Relaxed surfaces of NbW2B4 (Immm)

Miller indices refer to the conventional cell with roughly a = 3.1 Å, b = 3.2 Å, c = 13.9 Å. A slab's termination, or an adsorbate's site, needn't be the most stable one. Unless it was free, the lattice is the bulk crystal's, which may come from another functional.

A (112) slab with O added as an adsorbate (B32Nb8OW16), relaxed in RPBE with the first 28 atoms held:
57
Lattice="4.4081 7.3431 0 -4.5795 7.3431 0 0 0 22.1693" pbc="T T F"
B -3.359 8.91 6.195
B 1.135 8.91 6.195
B 0.082 5.776 6.35
B -0.004 13.119 6.35
B -4.436 7.511 6.413
B 0.058 7.511 6.413
W -1.022 2.103 6.561
W -1.108 9.446 6.561
Nb -2.202 6.668 6.688
Nb 2.291 6.668 6.688
B -1.061 4.508 6.788
B -1.147 11.851 6.788
W 1.189 3.832 6.94
W 1.104 11.175 6.94
B -1.06 8.114 8.324
B 3.434 8.114 8.324
B -2.132 5.097 8.473
B 2.362 5.097 8.473
W -3.321 8.772 8.556
W 1.173 8.772 8.556
Nb 0.101 5.968 8.789
Nb 0.015 13.311 8.789
W -1 3.147 9.002
B -2.154 6.827 9.027
B 2.34 6.827 9.027
W -1.086 10.49 9.002
B 1.249 3.839 9.21
B 1.164 11.182 9.21
B -3.234 7.417 10.453
B 1.26 7.415 10.458
B 0.083 11.766 10.632
B 0.16 4.425 10.65
W -0.983 8.112 10.664
W 3.506 8.1 10.656
Nb -2.081 5.281 10.88
Nb 2.399 5.273 10.877
W 1.261 9.817 11.107
W 1.326 2.475 11.16
B 0.147 6.16 11.18
B 0.062 13.496 11.18
B -0.937 3.15 11.383
B -1.028 10.496 11.381
W -3.157 7.402 12.706
W 1.328 7.415 12.725
B -0.906 6.721 12.865
B 3.575 6.766 12.927
B -2.057 11.091 12.939
Nb 0.226 4.577 13.013
Nb 0.147 11.951 12.957
W -0.894 1.808 13.135
B -2.08 3.748 13.105
W -0.948 9.114 13.123
B -2.054 5.47 13.312
B 2.453 5.471 13.295
B 1.272 9.698 13.461
B -3.096 9.641 13.661
O 0.433 2.847 14.449

A (112) slab with O added as an adsorbate (B32Nb8OW16), relaxed in RPBE with the first 28 atoms held:
57
Lattice="4.4081 7.3431 0 -4.5795 7.3431 0 0 0 22.1693" pbc="T T F"
B -3.359 8.91 6.195
B 1.135 8.91 6.195
B 0.082 5.776 6.35
B -0.004 13.119 6.35
B -4.436 7.511 6.413
B 0.058 7.511 6.413
W -1.022 2.103 6.561
W -1.108 9.446 6.561
Nb -2.202 6.668 6.688
Nb 2.291 6.668 6.688
B -1.061 4.508 6.788
B -1.147 11.851 6.788
W 1.189 3.832 6.94
W 1.104 11.175 6.94
B -1.06 8.114 8.324
B 3.434 8.114 8.324
B -2.132 5.097 8.473
B 2.362 5.097 8.473
W -3.321 8.772 8.556
W 1.173 8.772 8.556
Nb 0.101 5.968 8.789
Nb 0.015 13.311 8.789
W -1 3.147 9.002
B -2.154 6.827 9.027
B 2.34 6.827 9.027
W -1.086 10.49 9.002
B 1.249 3.839 9.21
B 1.164 11.182 9.21
B -3.236 7.415 10.444
B 1.262 7.412 10.458
B 0.164 4.423 10.641
B 0.088 11.764 10.646
W -0.983 8.115 10.672
W 3.516 8.101 10.662
Nb -2.097 5.299 10.89
Nb 2.406 5.265 10.887
W 1.275 9.821 11.094
W 1.346 2.469 11.159
B 0.143 6.155 11.2
B 0.054 13.496 11.195
B -0.91 3.144 11.332
B -1.002 10.478 11.366
W -3.18 7.411 12.723
W 1.308 7.44 12.719
B -0.914 6.704 12.771
B 3.567 6.773 12.91
Nb 0.204 4.584 12.982
B -2.112 11.119 13.011
Nb 0.142 11.933 12.983
W -0.931 1.842 13.087
W -0.945 9.142 13.149
B -2.057 5.479 13.33
B 2.429 5.499 13.295
B -2.057 3.77 13.362
B 1.25 9.72 13.474
B 1.318 2.381 13.603
O -2.562 8.749 14.422

A (112) slab with O added as an adsorbate (B32Nb8OW16), relaxed in RPBE with the first 28 atoms held:
57
Lattice="4.4081 7.3431 0 -4.5795 7.3431 0 0 0 22.1693" pbc="T T F"
B -3.359 8.91 6.195
B 1.135 8.91 6.195
B 0.082 5.776 6.35
B -0.004 13.119 6.35
B -4.436 7.511 6.413
B 0.058 7.511 6.413
W -1.022 2.103 6.561
W -1.108 9.446 6.561
Nb -2.202 6.668 6.688
Nb 2.291 6.668 6.688
B -1.061 4.508 6.788
B -1.147 11.851 6.788
W 1.189 3.832 6.94
W 1.104 11.175 6.94
B -1.06 8.114 8.324
B 3.434 8.114 8.324
B -2.132 5.097 8.473
B 2.362 5.097 8.473
W -3.321 8.772 8.556
W 1.173 8.772 8.556
Nb 0.101 5.968 8.789
Nb 0.015 13.311 8.789
W -1 3.147 9.002
B -2.154 6.827 9.027
B 2.34 6.827 9.027
W -1.086 10.49 9.002
B 1.249 3.839 9.21
B 1.164 11.182 9.21
B -3.245 7.414 10.471
B 1.251 7.416 10.458
B 0.162 4.403 10.642
B 0.077 11.766 10.641
W -0.994 8.092 10.658
W 3.49 8.121 10.657
Nb -2.078 5.253 10.882
Nb 2.406 5.276 10.887
W 1.304 2.461 11.117
W 1.247 9.808 11.094
B 0.148 6.133 11.204
B 0.049 13.507 11.208
B -1.014 10.474 11.332
B -0.943 3.097 11.417
W -3.158 7.414 12.723
W 1.31 7.413 12.716
B 3.569 6.743 12.816
B -0.918 6.711 12.865
B -2.001 3.65 13
Nb 0.241 4.548 12.979
Nb 0.136 11.909 12.967
W -0.95 9.144 13.092
B -2.052 5.432 13.289
B 2.441 5.477 13.318
B -2.11 11.084 13.291
B -3.162 9.691 13.445
B 1.272 9.668 13.413
W -0.842 1.69 13.693
O -0.848 1.488 15.395
